Relaxed structures from a DFT study of P at the coincidence interface of Cu(111) with N-terminated TiN(111)

They can include metastable forms and reference structures, such as a clean host or a free molecule. Learned potentials proposed many of the starting structures, and made any amorphous part.

A periodic cell (Cu83N36PTi27), relaxed in r2SCAN with the first 30 atoms held:
147
Lattice="7.5849 4.3791 0 -7.5849 4.3791 0 0 0 22.9093" pbc="T T T"
Ti -0.851 1.461 18.439
Ti -3.37 2.925 18.439
Ti 1.687 2.925 18.439
Ti -5.907 4.39 18.439
Ti -0.851 4.391 18.439
Ti 4.206 4.391 18.439
Ti -3.379 5.839 18.439
Ti 1.677 5.84 18.439
Ti -0.841 7.304 18.439
N -5.062 2.926 19.383
N -0.005 2.925 19.383
N 5.052 2.926 19.383
N -0.005 0.006 19.515
N -2.533 1.466 19.525
N 2.523 1.466 19.525
N -2.533 4.385 19.515
N 2.523 4.385 19.515
N -0.005 5.845 19.525
Cu -1.255 0.756 21.129
Cu -2.557 2.927 21.129
Cu 2.499 2.927 21.129
Cu -6.315 5.093 21.129
Cu -3.784 5.135 21.129
Cu -1.259 5.093 21.129
Cu 1.273 5.135 21.129
Cu 3.798 5.093 21.129
Cu -0.029 7.306 21.129
Cu -5.062 2.926 21.278
Cu -0.005 2.925 21.278
Cu 5.052 2.926 21.278
Cu -0.004 0.008 0.27
Cu -1.281 2.196 0.317
Cu 1.266 2.185 0.317
Cu 3.775 2.196 0.317
Cu -5.053 4.396 0.317
Cu -2.531 4.385 0.27
Cu 0.001 4.397 0.316
Cu 2.523 4.385 0.27
Cu 5.058 4.398 0.317
Cu -1.262 6.565 0.316
Cu 1.248 6.576 0.317
Cu 3.793 6.565 0.317
Cu -2.533 1.468 2.384
Cu -0.004 1.464 2.369
Cu 2.525 1.467 2.383
Cu -6.327 3.662 2.369
Cu -3.789 3.658 2.369
Cu -1.27 3.66 2.368
Cu 1.264 3.659 2.367
Cu 3.785 3.659 2.368
Cu 6.322 3.66 2.368
Cu -2.531 5.842 2.369
Cu -0.004 5.848 2.383
Cu 2.522 5.841 2.369
Cu -1.261 0.746 4.436
Cu 1.263 0.746 4.44
Cu -5.056 2.93 4.425
Cu -2.523 2.928 4.439
Cu 0.001 2.931 4.436
Cu 2.522 2.929 4.435
Cu 5.057 2.931 4.426
Cu -3.789 5.118 4.433
Cu -1.261 5.115 4.437
Cu 1.259 5.117 4.439
Cu 3.789 5.118 4.432
Cu -0.001 7.313 4.433
Cu 0.001 0.012 6.492
Cu -3.793 2.199 6.491
Cu -1.262 2.202 6.523
Cu 1.263 2.202 6.523
Cu 3.79 2.203 6.488
Cu -5.054 4.391 6.489
Cu -2.529 4.389 6.492
Cu 0 4.39 6.523
Cu 2.528 4.391 6.492
Cu 5.061 4.392 6.489
Cu -1.265 6.576 6.487
Cu 1.262 6.583 6.49
Cu 3.791 3.672 8.545
Cu 6.332 3.657 8.546
Cu -2.535 5.845 8.545
Cu -0.006 1.457 8.573
Cu -6.318 3.677 8.553
Cu -3.778 3.653 8.553
Cu -1.272 3.676 8.572
Cu 1.281 3.662 8.572
Cu -5.027 5.832 8.572
Cu 2.515 5.843 8.553
Cu 5.028 5.836 8.573
Cu 0.003 5.885 8.573
Cu -5.056 2.931 10.501
Cu 5.057 2.93 10.496
Cu 1.245 0.795 10.643
Cu -2.47 2.922 10.644
P -0.001 2.931 10.581
Cu 2.551 2.927 10.625
Cu -1.271 5.143 10.624
Cu 1.228 5.076 10.644
Cu 6.307 5.101 10.625
Cu -3.804 5.095 10.652
Cu 3.778 5.144 10.653
Cu 0.028 7.313 10.653
N -0.001 0.013 12.257
N -2.525 1.474 12.258
N 2.517 1.471 12.26
N -0.003 2.928 12.301
N -2.528 4.384 12.257
N 2.521 4.386 12.257
N -0.001 5.838 12.259
N -5.06 2.928 12.394
N 5.054 2.927 12.395
Ti 3.356 2.929 13.322
Ti -4.215 4.392 13.334
Ti 5.903 4.398 13.323
Ti -1.684 5.837 13.323
Ti 3.371 5.845 13.333
Ti 0.835 7.307 13.335
Ti 0.854 1.439 13.387
Ti -1.72 2.929 13.387
Ti 0.856 4.416 13.387
N -0.845 1.468 14.652
N -3.378 2.928 14.657
N 1.682 2.927 14.654
N -5.901 4.384 14.657
N -0.845 4.385 14.653
N 4.209 4.389 14.661
N -3.376 5.844 14.661
N 1.684 5.849 14.657
N -0.843 7.306 14.66
Ti -0.009 0.013 15.888
Ti -2.523 1.466 15.886
Ti 2.521 1.473 15.887
Ti -5.061 2.927 15.872
Ti -0.004 2.927 15.893
Ti 5.054 2.927 15.887
Ti -2.524 4.387 15.887
Ti 2.522 4.381 15.887
Ti -0.009 5.839 15.887
N 0.84 1.465 17.117
N -1.692 2.926 17.117
N 3.367 2.926 17.116
N -4.217 4.388 17.114
N 0.84 4.388 17.117
N 5.894 4.386 17.118
N -1.69 5.846 17.118
N 3.368 5.844 17.114
N 0.837 7.305 17.113

A periodic cell (Cu83N36PTi27), relaxed in r2SCAN with the first 30 atoms held:
147
Lattice="7.5849 4.3791 0 -7.5849 4.3791 0 0 0 22.9093" pbc="T T T"
Ti -0.851 1.461 18.439
Ti -3.37 2.925 18.439
Ti 1.687 2.925 18.439
Ti -5.907 4.39 18.439
Ti -0.851 4.391 18.439
Ti 4.206 4.391 18.439
Ti -3.379 5.839 18.439
Ti 1.677 5.84 18.439
Ti -0.841 7.304 18.439
N -5.062 2.926 19.383
N -0.005 2.925 19.383
N 5.052 2.926 19.383
N -0.005 0.006 19.515
N -2.533 1.466 19.525
N 2.523 1.466 19.525
N -2.533 4.385 19.515
N 2.523 4.385 19.515
N -0.005 5.845 19.525
Cu -1.255 0.756 21.129
Cu -2.557 2.927 21.129
Cu 2.499 2.927 21.129
Cu -6.315 5.093 21.129
Cu -3.784 5.135 21.129
Cu -1.259 5.093 21.129
Cu 1.273 5.135 21.129
Cu 3.798 5.093 21.129
Cu -0.029 7.306 21.129
Cu -5.062 2.926 21.278
Cu -0.005 2.925 21.278
Cu 5.052 2.926 21.278
Cu -0.004 0.003 0.271
Cu -1.283 2.192 0.317
Cu 1.265 2.183 0.316
Cu 3.775 2.192 0.317
Cu -5.057 4.393 0.317
Cu -2.533 4.382 0.271
Cu 0.002 4.392 0.316
Cu 2.522 4.381 0.272
Cu 5.056 4.394 0.316
Cu -1.264 6.559 0.316
Cu 1.246 6.572 0.317
Cu 3.793 6.559 0.316
Cu -0.004 1.459 2.369
Cu 2.525 1.463 2.383
Cu -6.327 3.656 2.371
Cu -3.791 3.652 2.361
Cu -1.268 3.653 2.369
Cu 1.265 3.652 2.369
Cu 3.785 3.652 2.37
Cu 6.322 3.652 2.361
Cu -2.53 5.835 2.371
Cu -0.002 5.838 2.382
Cu 2.522 5.835 2.37
Cu 5.051 5.839 2.384
Cu 1.264 0.737 4.441
Cu -5.054 2.925 4.428
Cu -2.531 2.919 4.428
Cu 0.003 2.921 4.441
Cu 2.528 2.92 4.441
Cu -3.791 5.108 4.427
Cu -1.259 5.105 4.44
Cu 1.264 5.109 4.442
Cu 3.791 5.108 4.44
Cu 6.32 5.108 4.428
Cu -2.522 7.299 4.429
Cu -0.001 7.3 4.426
Cu -1.29 2.175 6.484
Cu 1.263 2.187 6.518
Cu -5.055 4.391 6.498
Cu -2.53 4.371 6.482
Cu 0.003 4.375 6.518
Cu 2.532 4.379 6.49
Cu 5.055 4.374 6.5
Cu 7.579 4.377 6.48
Cu -3.776 6.556 6.483
Cu -1.252 6.556 6.499
Cu 1.261 6.589 6.484
Cu 3.786 6.563 6.501
Cu -0.028 1.423 8.549
Cu -1.298 3.65 8.549
Cu 2.518 1.462 8.608
Cu -3.792 3.645 8.552
P 1.267 3.625 8.558
Cu -6.33 3.657 8.554
Cu 3.774 3.656 8.558
Cu -2.538 5.822 8.554
Cu -0.002 5.825 8.606
Cu 2.511 5.814 8.559
Cu 5.041 5.827 8.605
Cu -1.258 8.014 8.55
Cu 0.052 2.946 10.469
Cu 5.056 2.929 10.499
Cu 2.534 7.292 10.5
Cu -2.482 2.921 10.647
Cu -3.81 5.087 10.648
Cu 6.326 5.101 10.646
Cu 0.02 7.288 10.647
Cu 2.57 2.915 10.666
Cu -6.325 5.104 10.678
Cu -1.292 5.142 10.673
Cu 1.26 5.105 10.661
Cu 3.804 5.14 10.683
N -2.531 4.389 12.25
N 2.528 4.389 12.248
N -0.004 0.008 12.25
N -2.529 1.473 12.261
N 2.527 1.469 12.261
N -0.002 5.848 12.259
N -5.058 2.929 12.394
N -0.003 2.927 12.373
N 5.056 2.926 12.394
Ti 0.844 1.466 13.34
Ti -1.693 2.931 13.337
Ti 3.365 2.93 13.342
Ti -4.211 4.394 13.341
Ti 0.844 4.394 13.335
Ti 5.9 4.396 13.334
Ti -1.684 5.844 13.347
Ti 3.372 5.847 13.345
Ti 0.835 7.309 13.337
N -0.845 1.467 14.657
N -3.372 2.928 14.659
N 1.683 2.928 14.657
N -5.903 4.39 14.658
N -0.846 4.387 14.656
N 4.21 4.389 14.659
N -3.375 5.846 14.66
N 1.681 5.846 14.658
N -0.843 7.308 14.66
Ti -0.005 0.007 15.887
Ti -2.531 1.467 15.887
Ti 2.524 1.469 15.888
Ti -5.061 2.928 15.887
Ti -0.003 2.929 15.885
Ti 5.054 2.928 15.889
Ti -2.531 4.386 15.888
Ti 2.525 4.387 15.886
Ti -0.003 5.845 15.888
N 0.84 1.465 17.116
N -1.691 2.926 17.116
N 3.364 2.926 17.116
N -4.217 4.388 17.117
N 0.84 4.388 17.116
N 5.896 4.389 17.117
N -1.688 5.845 17.117
N 3.368 5.844 17.116
N 0.837 7.306 17.116

A periodic cell (Cu83N36PTi27), relaxed in r2SCAN with the first 30 atoms held:
147
Lattice="7.5849 4.3791 0 -7.5849 4.3791 0 0 0 22.9093" pbc="T T T"
Ti -0.851 1.461 18.439
Ti -3.37 2.925 18.439
Ti 1.687 2.925 18.439
Ti -5.907 4.39 18.439
Ti -0.851 4.391 18.439
Ti 4.206 4.391 18.439
Ti -3.379 5.839 18.439
Ti 1.677 5.84 18.439
Ti -0.841 7.304 18.439
N -5.062 2.926 19.383
N -0.005 2.925 19.383
N 5.052 2.926 19.383
N -0.005 0.006 19.515
N -2.533 1.466 19.525
N 2.523 1.466 19.525
N -2.533 4.385 19.515
N 2.523 4.385 19.515
N -0.005 5.845 19.525
Cu -1.255 0.756 21.129
Cu -2.557 2.927 21.129
Cu 2.499 2.927 21.129
Cu -6.315 5.093 21.129
Cu -3.784 5.135 21.129
Cu -1.259 5.093 21.129
Cu 1.273 5.135 21.129
Cu 3.798 5.093 21.129
Cu -0.029 7.306 21.129
Cu -5.062 2.926 21.278
Cu -0.005 2.925 21.278
Cu 5.052 2.926 21.278
Cu -0.006 0.005 0.271
Cu -1.282 2.195 0.315
Cu 1.265 2.184 0.315
Cu 3.775 2.194 0.315
Cu -5.055 4.396 0.316
Cu -2.533 4.384 0.271
Cu 0.001 4.393 0.315
Cu 2.523 4.384 0.271
Cu 5.058 4.395 0.315
Cu -1.264 6.563 0.315
Cu 1.247 6.574 0.316
Cu 3.792 6.563 0.315
Cu -2.531 1.466 2.373
Cu -0.002 1.462 2.368
Cu 2.526 1.466 2.379
Cu -6.326 3.659 2.368
Cu -3.792 3.657 2.368
Cu -1.269 3.657 2.367
Cu 1.266 3.655 2.369
Cu 3.786 3.657 2.367
Cu 6.321 3.656 2.368
Cu -2.533 5.84 2.369
Cu -0.003 5.845 2.373
Cu 2.524 5.842 2.367
Cu -1.266 0.738 4.427
Cu 1.267 0.738 4.435
Cu -5.055 2.929 4.435
Cu -2.525 2.925 4.426
Cu 0.003 2.927 4.434
Cu 2.531 2.928 4.435
Cu 5.059 2.927 4.435
Cu -3.79 5.117 4.436
Cu -1.257 5.116 4.428
Cu 1.265 5.12 4.428
Cu 3.796 5.121 4.426
Cu -0.001 7.303 4.428
Cu -3.786 2.198 6.496
Cu -1.265 2.191 6.496
Cu 1.267 2.193 6.494
Cu 3.792 2.198 6.494
Cu -5.053 4.389 6.495
Cu -2.511 4.377 6.471
Cu 0.012 4.389 6.499
Cu 2.531 4.405 6.471
Cu 5.054 4.39 6.497
Cu 7.569 4.377 6.47
Cu -1.264 6.565 6.499
Cu 1.257 6.582 6.499
Cu -0.01 1.455 8.55
Cu -1.267 3.669 8.549
Cu 2.519 5.835 8.55
Cu -2.527 1.466 8.603
P 2.527 1.463 8.639
Cu 1.283 3.646 8.553
Cu -6.324 3.674 8.553
Cu -3.779 3.651 8.55
Cu 3.791 3.67 8.551
Cu -2.545 5.834 8.554
Cu 0.001 5.844 8.607
Cu -1.251 8.03 8.551
Cu -0.026 2.939 10.508
Cu 5.08 2.938 10.509
Cu 2.527 7.275 10.509
Cu 1.249 0.762 10.644
Cu 2.559 2.922 10.642
Cu -3.81 5.088 10.643
Cu -2.519 2.924 10.653
Cu -1.282 5.145 10.656
Cu 1.246 5.083 10.655
Cu 3.787 5.123 10.654
Cu 6.314 5.105 10.653
Cu 0.033 7.302 10.654
N -0.002 0.004 12.249
N -2.532 4.387 12.249
N 2.523 4.384 12.249
N -2.532 1.466 12.257
N 2.525 1.465 12.255
N -0.003 5.845 12.261
N -5.06 2.927 12.397
N -0.001 2.925 12.396
N 5.052 2.923 12.397
Ti 0.842 1.463 13.339
Ti -1.694 2.926 13.337
Ti 3.363 2.927 13.34
Ti -4.214 4.39 13.34
Ti 0.843 4.393 13.345
Ti 5.899 4.391 13.337
Ti -1.685 5.839 13.345
Ti 3.37 5.841 13.337
Ti 0.831 7.305 13.345
N -0.847 1.464 14.658
N -3.373 2.927 14.658
N 1.683 2.925 14.66
N -5.904 4.387 14.66
N -0.849 4.386 14.66
N 4.208 4.386 14.658
N -3.376 5.843 14.66
N 1.682 5.843 14.66
N -0.845 7.305 14.66
Ti -0.004 0.006 15.887
Ti -2.533 1.466 15.887
Ti 2.524 1.466 15.887
Ti -5.061 2.924 15.888
Ti -0.005 2.925 15.888
Ti 5.054 2.926 15.887
Ti -2.532 4.386 15.888
Ti 2.522 4.386 15.888
Ti -0.004 5.845 15.889
N 0.84 1.464 17.116
N -1.692 2.925 17.117
N 3.365 2.925 17.115
N -4.217 4.387 17.116
N 0.84 4.387 17.117
N 5.896 4.387 17.117
N -1.689 5.844 17.117
N 3.368 5.843 17.117
N 0.836 7.305 17.117

A periodic cell (Cu83N36PTi27), relaxed in r2SCAN with the first 30 atoms held:
147
Lattice="7.5849 4.3791 0 -7.5849 4.3791 0 0 0 22.9093" pbc="T T T"
Ti -0.851 1.461 18.439
Ti -3.37 2.925 18.439
Ti 1.687 2.925 18.439
Ti -5.907 4.39 18.439
Ti -0.851 4.391 18.439
Ti 4.206 4.391 18.439
Ti -3.379 5.839 18.439
Ti 1.677 5.84 18.439
Ti -0.841 7.304 18.439
N -5.062 2.926 19.383
N -0.005 2.925 19.383
N 5.052 2.926 19.383
N -0.005 0.006 19.515
N -2.533 1.466 19.525
N 2.523 1.466 19.525
N -2.533 4.385 19.515
N 2.523 4.385 19.515
N -0.005 5.845 19.525
Cu -1.255 0.756 21.129
Cu -2.557 2.927 21.129
Cu 2.499 2.927 21.129
Cu -6.315 5.093 21.129
Cu -3.784 5.135 21.129
Cu -1.259 5.093 21.129
Cu 1.273 5.135 21.129
Cu 3.798 5.093 21.129
Cu -0.029 7.306 21.129
Cu -5.062 2.926 21.278
Cu -0.005 2.925 21.278
Cu 5.052 2.926 21.278
Cu 0.004 0.005 0.263
Cu -1.274 2.194 0.308
Cu 1.274 2.183 0.302
Cu 3.781 2.193 0.303
Cu -5.047 4.392 0.308
Cu -2.527 4.383 0.263
Cu 0.008 4.396 0.306
Cu 2.531 4.383 0.257
Cu 5.068 4.397 0.305
Cu -1.256 6.561 0.306
Cu 1.253 6.572 0.309
Cu 3.801 6.561 0.306
Cu 0.015 1.462 2.345
Cu 1.278 3.657 2.338
Cu 3.805 3.658 2.337
Cu -2.522 5.84 2.345
Cu 2.538 5.835 2.345
Cu -1.244 8.035 2.349
Cu -2.513 1.466 2.364
Cu -3.777 3.648 2.353
Cu -6.311 3.651 2.354
Cu -1.26 3.658 2.352
Cu -5.045 5.84 2.352
Cu 0.007 5.844 2.365
Cu -1.225 0.743 4.405
Cu -2.506 2.923 4.422
Cu 0.02 2.932 4.394
Cu 2.552 2.924 4.377
Cu -6.294 5.105 4.396
Cu -3.775 5.105 4.395
Cu -1.259 5.122 4.408
Cu 1.278 5.113 4.398
Cu 3.823 5.113 4.394
Cu -2.502 7.31 4.393
Cu 0.022 7.301 4.421
Cu 2.55 7.283 4.411
Cu 1.289 2.184 6.42
Cu -5.025 4.349 6.444
Cu -0.006 4.405 6.444
Cu 2.557 4.392 6.406
Cu 5.125 4.405 6.44
Cu -3.757 6.566 6.418
Cu -3.752 2.173 6.483
Cu -1.227 2.207 6.479
Cu -7.537 4.381 6.467
Cu -2.518 4.38 6.468
Cu -1.24 6.582 6.48
Cu 1.281 6.557 6.487
Cu 1.254 3.69 8.398
Cu 3.883 3.705 8.395
Cu -5.011 5.772 8.444
Cu 0.023 1.442 8.522
Cu -3.74 3.631 8.544
Cu -6.29 3.655 8.549
Cu -1.242 3.668 8.549
Cu -2.479 5.819 8.52
Cu 2.559 5.847 8.53
Cu -1.203 8.028 8.546
Cu -2.471 1.473 8.591
Cu 0.033 5.852 8.6
P 2.583 2.954 10.062
Cu -5.024 2.92 10.506
Cu 0.103 2.944 10.485
Cu 5.004 2.944 10.479
Cu -1.207 0.724 10.648
Cu 1.355 0.807 10.643
Cu -3.774 5.102 10.628
Cu 3.822 5.136 10.644
Cu -2.443 2.927 10.652
Cu 1.333 5.058 10.651
Cu -1.234 5.158 10.654
Cu 0.048 7.309 10.651
N -2.535 1.47 12.262
N -2.533 4.383 12.252
N 7.579 4.38 12.253
N -0.007 5.848 12.263
N -5.066 2.928 12.405
N -0.001 2.926 12.39
N 5.039 2.925 12.394
N 2.514 4.425 12.356
N -5.07 5.81 12.358
Ti 0.846 1.46 13.338
Ti -1.684 2.927 13.338
Ti 3.351 2.927 13.335
Ti 0.845 4.394 13.343
Ti 5.894 4.393 13.329
Ti -1.69 5.839 13.338
Ti 0.828 7.305 13.339
Ti -4.214 4.385 13.352
Ti 3.369 5.85 13.357
N -0.854 1.462 14.662
N -3.372 2.927 14.675
N 1.678 2.926 14.674
N -5.912 4.381 14.68
N -0.854 4.389 14.663
N 4.207 4.386 14.671
N -3.378 5.845 14.671
N 1.672 5.851 14.68
N -0.852 7.306 14.662
Ti -2.535 1.468 15.898
Ti 2.521 1.466 15.899
Ti -5.062 2.926 15.904
Ti -0.016 2.927 15.893
Ti 5.049 2.926 15.892
Ti -2.535 4.384 15.899
Ti 2.519 4.388 15.9
Ti 7.57 4.386 15.892
Ti -0.014 5.843 15.895
N 0.836 1.464 17.118
N -1.694 2.925 17.123
N 3.362 2.925 17.12
N -4.221 4.388 17.123
N 0.836 4.387 17.12
N 5.893 4.386 17.12
N -1.692 5.845 17.12
N 3.364 5.844 17.123
N 0.833 7.305 17.118

A periodic cell (Cu84N36PTi27), relaxed in r2SCAN with the first 30 atoms held:
148
Lattice="7.5849 4.3791 0 -7.5849 4.3791 0 0 0 22.9093" pbc="T T T"
Ti -0.851 1.461 18.439
Ti -3.37 2.925 18.439
Ti 1.687 2.925 18.439
Ti -5.907 4.39 18.439
Ti -0.851 4.391 18.439
Ti 4.206 4.391 18.439
Ti -3.379 5.839 18.439
Ti 1.677 5.84 18.439
Ti -0.841 7.304 18.439
N -5.062 2.926 19.383
N -0.005 2.925 19.383
N 5.052 2.926 19.383
N -0.005 0.006 19.515
N -2.533 1.466 19.525
N 2.523 1.466 19.525
N -2.533 4.385 19.515
N 2.523 4.385 19.515
N -0.005 5.845 19.525
Cu -1.255 0.756 21.129
Cu -2.557 2.927 21.129
Cu 2.499 2.927 21.129
Cu -6.315 5.093 21.129
Cu -3.784 5.135 21.129
Cu -1.259 5.093 21.129
Cu 1.273 5.135 21.129
Cu 3.798 5.093 21.129
Cu -0.029 7.306 21.129
Cu -5.062 2.926 21.278
Cu -0.005 2.925 21.278
Cu 5.052 2.926 21.278
Cu 0.01 0.046 0.248
Cu -2.522 4.425 0.239
Cu 2.537 4.423 0.249
Cu -3.775 2.219 0.291
Cu -1.271 2.236 0.297
Cu 1.276 2.226 0.293
Cu 3.786 2.231 0.287
Cu -5.044 4.435 0.284
Cu 0.018 4.438 0.288
Cu 5.074 4.436 0.289
Cu -1.246 6.604 0.294
Cu 1.26 6.617 0.295
Cu -2.504 1.54 2.337
Cu 0.017 1.546 2.324
Cu 2.546 1.543 2.32
Cu -6.301 3.74 2.321
Cu -3.767 3.732 2.303
Cu -1.251 3.747 2.306
Cu 1.288 3.739 2.323
Cu 3.814 3.724 2.307
Cu 6.357 3.741 2.324
Cu -2.504 5.921 2.308
Cu 0.032 5.931 2.337
Cu 2.551 5.916 2.319
Cu -5.018 3.041 4.345
Cu -2.495 3.044 4.345
Cu 2.559 3.034 4.347
Cu 5.12 3.043 4.348
Cu 0.003 3.069 4.348
Cu -3.749 5.237 4.329
Cu 3.832 5.186 4.338
Cu -1.211 5.258 4.346
Cu -1.221 0.866 4.385
Cu 1.294 0.862 4.352
Cu 1.315 5.238 4.38
Cu 0.054 7.434 4.394
Cu -3.75 2.226 6.306
Cu 1.223 2.393 6.335
Cu -2.44 4.569 6.331
Cu 0.074 0.189 6.433
Cu 3.875 2.37 6.351
Cu 2.563 4.493 6.421
Cu 5.14 4.527 6.41
Cu -4.991 4.562 6.356
Cu 0.049 4.588 6.413
Cu -1.197 6.74 6.447
Cu -1.258 2.369 6.455
Cu 1.344 6.745 6.451
Cu -3.587 3.576 8.166
Cu 2.468 1.921 8.262
Cu 3.902 3.91 8.442
Cu 0.044 1.692 8.53
Cu -6.189 3.921 8.468
Cu -1.161 3.915 8.461
Cu 1.271 3.949 8.496
Cu 6.45 3.864 8.463
Cu -2.506 6.033 8.514
Cu 2.595 5.981 8.508
Cu 0.098 6.13 8.532
Cu -2.387 1.593 8.578
P -4.265 4.92 9.65
Cu 5.225 3.335 10.425
Cu -5.048 3.04 10.504
Cu 0.036 3.208 10.496
Cu 2.636 3.301 10.483
Cu -2.495 3.398 10.492
Cu -1.074 5.492 10.536
Cu 1.349 1.108 10.624
Cu 3.911 5.428 10.616
Cu 0.11 7.701 10.56
Cu -1.205 1.1 10.727
Cu 1.317 5.343 10.673
Cu -3.39 5.833 11.36
N 2.526 4.355 12.283
N -0.03 5.822 12.293
N 5.032 5.811 12.304
N -0.005 8.75 12.292
N 2.477 1.442 12.402
N -5.054 2.919 12.407
N -0.007 2.897 12.39
N 5.049 2.915 12.368
N -2.528 4.326 12.364
Ti -1.701 2.899 13.334
Ti 0.833 4.368 13.322
Ti 5.885 4.35 13.332
Ti 0.825 7.284 13.331
Ti 0.83 1.442 13.382
Ti 3.328 2.924 13.401
Ti -4.239 4.348 13.445
Ti -1.672 5.809 13.406
Ti 3.36 5.819 13.354
N -0.861 1.442 14.678
N -3.376 2.898 14.692
N 1.67 2.919 14.69
N -5.92 4.362 14.694
N -0.848 4.365 14.682
N 4.202 4.371 14.678
N -3.38 5.831 14.687
N 1.672 5.825 14.669
N -0.848 7.286 14.673
Ti -0.01 2.916 15.904
Ti -2.539 4.373 15.915
Ti 2.515 4.378 15.907
Ti -5.062 5.832 15.92
Ti -0.003 5.834 15.903
Ti 5.045 5.829 15.905
Ti -2.54 7.289 15.905
Ti 2.512 7.284 15.913
Ti -0.011 8.745 15.903
N 0.831 1.456 17.127
N -1.693 2.914 17.126
N 3.361 2.92 17.128
N -4.221 4.376 17.131
N 0.834 4.378 17.125
N 5.893 4.379 17.125
N -1.691 5.836 17.126
N 3.364 5.834 17.129
N 0.832 7.295 17.13

A slab (Cu84N36PTi27), relaxed in r2SCAN with the first 30 atoms held:
148
Lattice="7.5849 4.3791 0 -7.5849 4.3791 0 0 0 34.14" pbc="T T F"
Ti -0.851 1.46 12.562
Ti -3.37 2.925 12.562
Ti 1.687 2.925 12.562
Ti -5.908 4.39 12.562
Ti -0.851 4.39 12.562
Ti 4.206 4.39 12.562
Ti -3.38 5.839 12.562
Ti 1.677 5.839 12.562
Ti -0.842 7.304 12.562
N -5.062 2.925 13.506
N -0.005 2.925 13.506
N 5.052 2.925 13.506
N -0.005 0.006 13.638
N -2.534 1.465 13.649
N 2.523 1.465 13.649
N -2.534 4.385 13.638
N 2.523 4.385 13.638
N -0.005 5.844 13.649
Cu -1.256 0.756 15.253
Cu -2.558 2.927 15.253
Cu 2.499 2.927 15.253
Cu -6.316 5.093 15.253
Cu -3.784 5.134 15.253
Cu -1.259 5.093 15.253
Cu 1.273 5.135 15.253
Cu 3.798 5.093 15.253
Cu -0.029 7.306 15.253
Cu -5.062 2.925 15.401
Cu -0.005 2.925 15.401
Cu 5.052 2.925 15.401
P 1.681 2.925 5.541
N 2.438 1.613 6.395
N 0.166 2.925 6.395
N 2.438 4.237 6.395
N 0.009 0.029 6.542
N -2.537 1.471 6.457
N -5.054 2.925 6.458
N 5.025 2.925 6.543
N -2.537 4.378 6.457
N 0.009 5.821 6.542
Ti -1.683 2.925 7.261
Ti -4.222 4.39 7.262
Ti 5.894 4.385 7.34
Ti -1.691 5.844 7.341
Ti 3.363 5.838 7.262
Ti 0.839 7.304 7.341
Ti 0.795 1.391 7.541
Ti 3.452 2.925 7.542
Ti 0.795 4.459 7.541
N -3.375 2.925 8.728
N -0.857 1.481 8.791
N -5.886 4.386 8.792
N -0.857 4.369 8.791
N 4.199 4.401 8.791
N -3.386 5.828 8.791
N 1.698 5.843 8.791
N -0.847 7.304 8.827
N 1.682 2.925 8.867
Ti 2.522 1.468 10.042
Ti 0 2.924 10.041
Ti 5.066 2.924 10.024
Ti -2.529 4.391 9.97
Ti 2.521 4.381 10.041
Ti 5.056 5.837 9.97
Ti -0.011 5.856 10.025
Ti 2.516 7.304 9.973
Ti -0.012 8.75 10.024
N 0.836 1.46 11.248
N -1.699 2.924 11.227
N 3.371 2.924 11.247
N -4.213 4.376 11.227
N 0.835 4.389 11.247
N 5.891 4.391 11.243
N -1.694 5.837 11.243
N 3.372 5.852 11.227
N 0.846 7.303 11.243
Cu -0.004 0.012 17.307
Cu -2.532 4.391 17.307
Cu 2.525 4.391 17.306
Cu -3.79 2.191 17.354
Cu -1.28 2.202 17.353
Cu 1.267 2.191 17.354
Cu 3.777 2.202 17.354
Cu -5.053 4.402 17.352
Cu 0.003 4.402 17.352
Cu 5.06 4.402 17.352
Cu -1.262 6.57 17.353
Cu 1.248 6.581 17.354
Cu -2.531 1.478 19.422
Cu -0.004 1.473 19.408
Cu 2.526 1.478 19.422
Cu -6.326 3.671 19.407
Cu -3.79 3.669 19.407
Cu -1.27 3.67 19.407
Cu 1.267 3.669 19.407
Cu 3.787 3.671 19.407
Cu 6.323 3.669 19.407
Cu -2.532 5.852 19.408
Cu -0.003 5.857 19.422
Cu 2.524 5.852 19.408
Cu -1.263 0.754 21.478
Cu 1.263 0.754 21.479
Cu -5.056 2.944 21.47
Cu -2.528 2.945 21.478
Cu 0.001 2.944 21.47
Cu 2.529 2.945 21.478
Cu 5.057 2.944 21.47
Cu -3.791 5.133 21.479
Cu -1.265 5.133 21.479
Cu 1.265 5.133 21.479
Cu 3.792 5.133 21.479
Cu 0 7.324 21.478
Cu 0.001 0.028 23.543
Cu -3.792 2.219 23.541
Cu -1.262 2.219 23.541
Cu 1.265 2.219 23.541
Cu 3.795 2.219 23.541
Cu -5.055 4.407 23.541
Cu -2.527 4.407 23.543
Cu 0.001 4.407 23.541
Cu 2.529 4.407 23.542
Cu 5.058 4.407 23.541
Cu -1.264 6.598 23.541
Cu 1.266 6.598 23.541
Cu -2.524 1.494 25.6
Cu 0.005 1.493 25.601
Cu 2.533 1.494 25.6
Cu -6.316 3.683 25.601
Cu -3.788 3.683 25.601
Cu -1.259 3.683 25.601
Cu 1.269 3.683 25.601
Cu 3.797 3.683 25.601
Cu 6.325 3.683 25.601
Cu -2.524 5.872 25.601
Cu 0.005 5.873 25.6
Cu 2.533 5.872 25.601
Cu -1.261 0.764 27.641
Cu 1.268 0.764 27.641
Cu -5.053 2.954 27.642
Cu -2.525 2.954 27.642
Cu 0.004 2.954 27.642
Cu 2.532 2.954 27.642
Cu 5.06 2.954 27.642
Cu -3.789 5.144 27.642
Cu -1.261 5.144 27.641
Cu 1.268 5.144 27.642
Cu 3.796 5.144 27.642
Cu 0.004 7.333 27.642
